Relaxed crystal structures

Bi4Te3S3 (R3m), relaxed in HSE06+D3:
{"group": "R3m", "cell": {"a": 4.136, "c": 57.236}, "sites": [["Bi", "3a", 0, 0, 0], ["Bi", "3a", 0, 0, 0.1003], ["Bi", "3a", 0, 0, 0.4941], ["Bi", "3a", 0, 0, 0.6057], ["Te", "3a", 0, 0, 0.1923], ["Te", "3a", 0, 0, 0.4026], ["Te", "3a", 0, 0, 0.9078], ["S", "3a", 0, 0, 0.3031], ["S", "3a", 0, 0, 0.6899], ["S", "3a", 0, 0, 0.7978]]}

Sb4Se3S3 (R3m), relaxed in HSE06+D3:
{"group": "R3m", "cell": {"a": 3.909, "c": 54.867}, "sites": [["Sb", "3a", 0, 0, 0], ["Sb", "3a", 0, 0, 0.1012], ["Sb", "3a", 0, 0, 0.498], ["Sb", "3a", 0, 0, 0.603], ["Se", "3a", 0, 0, 0.1932], ["Se", "3a", 0, 0, 0.4061], ["Se", "3a", 0, 0, 0.9077], ["S", "3a", 0, 0, 0.3016], ["S", "3a", 0, 0, 0.6918], ["S", "3a", 0, 0, 0.7998]]}

Sb2Se2S (R-3m), no spin, relaxed in HSE06+D3:
{"group": "R-3m", "cell": {"a": 3.931, "c": 27.798}, "sites": [["Sb", "6c", 0, 0, 0.3956], ["Se", "6c", 0, 0, 0.2152], ["S", "3a", 0, 0, 0]]}

Bi4Se3S3 (R3m), relaxed in HSE06+D3:
{"group": "R3m", "cell": {"a": 4.028, "c": 55.67}, "sites": [["Bi", "3a", 0, 0, 0], ["Bi", "3a", 0, 0, 0.0999], ["Bi", "3a", 0, 0, 0.498], ["Bi", "3a", 0, 0, 0.6018], ["Se", "3a", 0, 0, 0.1931], ["Se", "3a", 0, 0, 0.405], ["Se", "3a", 0, 0, 0.9068], ["S", "3a", 0, 0, 0.301], ["S", "3a", 0, 0, 0.6916], ["S", "3a", 0, 0, 0.7992]]}

Bi4Se3S3 (R3m), relaxed in r2SCAN+rVV10:
{"group": "R3m", "cell": {"a": 4.077, "c": 57.408}, "sites": [["Bi", "3a", 0, 0, 0], ["Bi", "3a", 0, 0, 0.1007], ["Bi", "3a", 0, 0, 0.4978], ["Bi", "3a", 0, 0, 0.6028], ["Se", "3a", 0, 0, 0.1921], ["Se", "3a", 0, 0, 0.4064], ["Se", "3a", 0, 0, 0.9084], ["S", "3a", 0, 0, 0.3015], ["S", "3a", 0, 0, 0.691], ["S", "3a", 0, 0, 0.7994]]}

Sb4Te3S3 (R3m), relaxed in HSE06+D3:
{"group": "R3m", "cell": {"a": 4.03, "c": 56.29}, "sites": [["Sb", "3a", 0, 0, 0], ["Sb", "3a", 0, 0, 0.1019], ["Sb", "3a", 0, 0, 0.4942], ["Sb", "3a", 0, 0, 0.6072], ["Te", "3a", 0, 0, 0.1923], ["Te", "3a", 0, 0, 0.4042], ["Te", "3a", 0, 0, 0.9091], ["S", "3a", 0, 0, 0.3038], ["S", "3a", 0, 0, 0.69], ["S", "3a", 0, 0, 0.7986]]}

Bi4Te3Se3 (R3m), relaxed in HSE06+D3:
{"group": "R3m", "cell": {"a": 4.2, "c": 58.262}, "sites": [["Bi", "3a", 0, 0, 0], ["Bi", "3a", 0, 0, 0.1001], ["Bi", "3a", 0, 0, 0.4965], ["Bi", "3a", 0, 0, 0.6037], ["Te", "3a", 0, 0, 0.1935], ["Te", "3a", 0, 0, 0.6968], ["Te", "3a", 0, 0, 0.9066], ["Se", "3a", 0, 0, 0.3014], ["Se", "3a", 0, 0, 0.4077], ["Se", "3a", 0, 0, 0.7981]]}
